Relaxed surfaces of Sr5In2Bi6 (Pbam)

Miller indices refer to the conventional cell with roughly a = 12.9 Å, b = 15.0 Å, c = 4.8 Å. A slab's termination, or an adsorbate's site, needn't be the most stable one. Unless it was free, the lattice is the bulk crystal's, which may come from another functional.

A (110) slab (24 Bi, 8 In and 20 Sr atoms), relaxed in r2SCAN+rVV10 with the first 27 atoms held:
52
Lattice="4.7886 0 0 0 19.7775 0 0 0 34.1014" pbc="T T F"
Sr 0 1.47 12.265
Sr 0 6.247 12.541
Bi 0 17.646 12.562
Sr 0 10.843 12.706
Bi 2.394 13.384 12.893
Bi 2.394 3.998 13.482
In 2.394 16.364 13.699
In 2.394 8.669 14.588
Bi 2.394 1.258 14.805
Bi 2.394 11.649 15.394
Sr 0 14.191 15.581
Bi 0 7.388 15.725
Sr 0 18.787 15.746
Sr 0 3.787 16.022
Bi 2.394 16.473 16.634
Sr 0 10.369 17.467
In 2.394 1.588 17.874
Bi 2.394 4.47 18.44
Bi 0 0.265 18.963
Sr 0 6.8 19.027
Sr 0 16.689 19.027
Bi 0 13.336 19.092
Bi 2.394 9.13 19.615
In 2.394 12.013 20.18
Sr 0 3.232 20.587
Bi 2.394 16.906 21.42
Sr 0 9.814 22.033
Sr 0 2.275 7.93
In 2.394 13.182 8.495
Bi 2.394 15.958 8.814
Bi 0 11.693 9.078
Bi 0 5.156 9.222
Sr 0 18.122 9.246
Sr 0 8.486 9.339
Bi 2.394 0.866 9.659
In 2.394 3.851 10.44
Sr 0 14.688 10.896
Bi 2.394 8.535 11.604
Bi 0 6.223 22.291
Sr 0 14.695 22.365
Sr 0 19.143 22.587
Bi 2.394 1.959 22.695
Bi 2.394 12.346 23.159
In 2.394 4.961 23.527
In 2.394 16.964 24.425
Bi 2.394 9.822 24.885
Bi 2.394 0.207 25.178
Sr 0 2.825 25.329
Sr 0 7.276 25.464
Sr 0 12.249 25.536
Bi 0 15.803 25.679
Bi 2.394 5.097 26.433

A (010) slab (12 Bi, 4 In and 10 Sr atoms), relaxed in r2SCAN+rVV10 with the first 10 atoms held:
26
Lattice="4.7886 0 0 0 12.8466 0 0 0 29.3176" pbc="T T F"
In 2.394 4.262 12.386
Sr 0 1.132 12.898
Sr 0 7.555 12.964
In 2.394 10.686 13.476
Bi 0 4.294 14.099
Bi 2.394 0.387 15.219
Bi 2.394 8.383 15.3
Sr 0 10.666 16.351
Sr 0 6.423 16.69
Sr 0 2.18 17.029
Bi 2.394 5.951 7.821
Sr 0 8.395 8.688
Bi 2.394 10.748 8.858
Sr 0 0.165 8.998
Sr 0 4.321 9.753
Bi 2.394 1.924 10.577
Bi 2.394 6.792 10.68
Bi 0 10.719 11.497
Bi 2.394 4.457 18.122
Bi 2.394 12.501 18.259
Bi 0 8.489 19.366
In 2.394 2.217 20.072
In 2.394 9.843 20.293
Sr 0 5.216 20.355
Sr 0 12.075 20.583
Bi 0 2.255 21.859

A (021) slab (36 Bi, 12 In and 30 Sr atoms), relaxed in r2SCAN+rVV10:
78
Lattice="12.8466 0 0 0 17.828 0 0 0 27.8813" pbc="T T F"
Sr 10.49 3.307 8.181
Sr 0.169 12.194 8.233
Sr 8.717 12.191 8.179
In 8.438 8.586 8.664
In 10.806 17.596 8.725
Bi 0.451 1.333 8.779
Bi 5.995 10.218 8.775
Bi 8.335 1.091 8.997
Bi 10.898 9.983 9.104
Bi 10.838 14.7 9.054
Bi 8.419 5.784 9.176
Sr 5.2 6.831 9.745
Sr 7.518 15.812 9.908
Sr 11.765 6.849 10.016
Sr 1.158 15.893 9.958
Bi 4.303 16.832 10.196
Bi 2.111 7.928 10.274
Bi 4.555 3.727 10.598
Bi 12.555 3.595 10.733
Bi 6.712 12.52 10.708
Bi 1.954 12.649 10.751
In 2.262 5.262 11.469
In 4.271 14.275 11.53
Sr 6.339 1.166 11.826
Sr 10.577 1.04 11.988
Sr 2.28 1.5 11.975
Sr 8.633 9.874 11.957
Sr 0.107 9.986 12.015
Sr 4.16 10.307 11.983
In 8.555 6.032 12.209
In 10.732 14.93 12.182
Bi 6.021 7.561 13.009
Bi 8.42 16.474 13.086
Bi 0.332 16.555 13.104
Bi 10.841 7.617 13.181
Bi 8.458 3.356 13.407
Bi 10.777 12.247 13.359
Sr 5.233 4.336 13.882
Sr 1.136 13.294 13.947
Sr 7.559 13.269 13.934
Sr 11.656 4.399 13.999
Bi 2.035 5.379 14.474
Bi 4.353 14.316 14.522
Bi 4.418 1.118 14.701
Bi 6.755 10.008 14.778
Bi 1.997 10.089 14.795
Bi 12.444 1.174 14.873
In 2.132 2.703 15.673
In 4.309 11.633 15.699
Sr 8.703 7.235 15.906
Sr 4.154 7.695 15.893
Sr 10.583 16.256 15.898
Sr 6.53 16.577 15.866
Sr 2.209 16.689 15.924
Sr 12.762 7.569 16.055
In 8.685 3.473 16.412
In 10.695 12.288 16.351
Bi 6.131 5.14 17.148
Bi 8.377 13.914 17.13
Bi 0.289 14.043 17.173
Bi 10.978 5.008 17.283
Bi 8.535 0.807 17.607
Bi 10.726 9.731 17.685
Sr 5.342 1.886 17.865
Sr 7.581 10.67 17.923
Sr 1.094 10.751 17.973
Sr 11.623 1.904 18.137
Bi 1.996 2.951 18.706
Bi 4.415 11.863 18.828
Bi 4.475 16.58 18.777
Bi 1.912 7.644 18.884
Bi 6.874 7.402 19.102
Bi 12.418 16.345 19.106
In 2.015 0.149 19.218
In 4.383 8.967 19.156
Sr 6.592 14.369 19.648
Sr 4.067 5.428 19.7
Sr 2.294 14.372 19.703
